Relaxed crystal structures

Fe7Co4Ga (Cmmm), relaxed in r2SCAN:
{"group": "Cmmm", "cell": {"a": 12.084, "b": 4.057, "c": 5.652}, "sites": [["Ga", "2a", 0, 0, 0], ["Fe", "2d", 0, 0, 0.5], ["Fe", "4g", 0.3334, 0, 0], ["Fe", "4h", 0.3319, 0, 0.5], ["Fe", "4l", 0, 0.5, 0.2568], ["Co", "8o", 0.1689, 0, 0.2537]]}
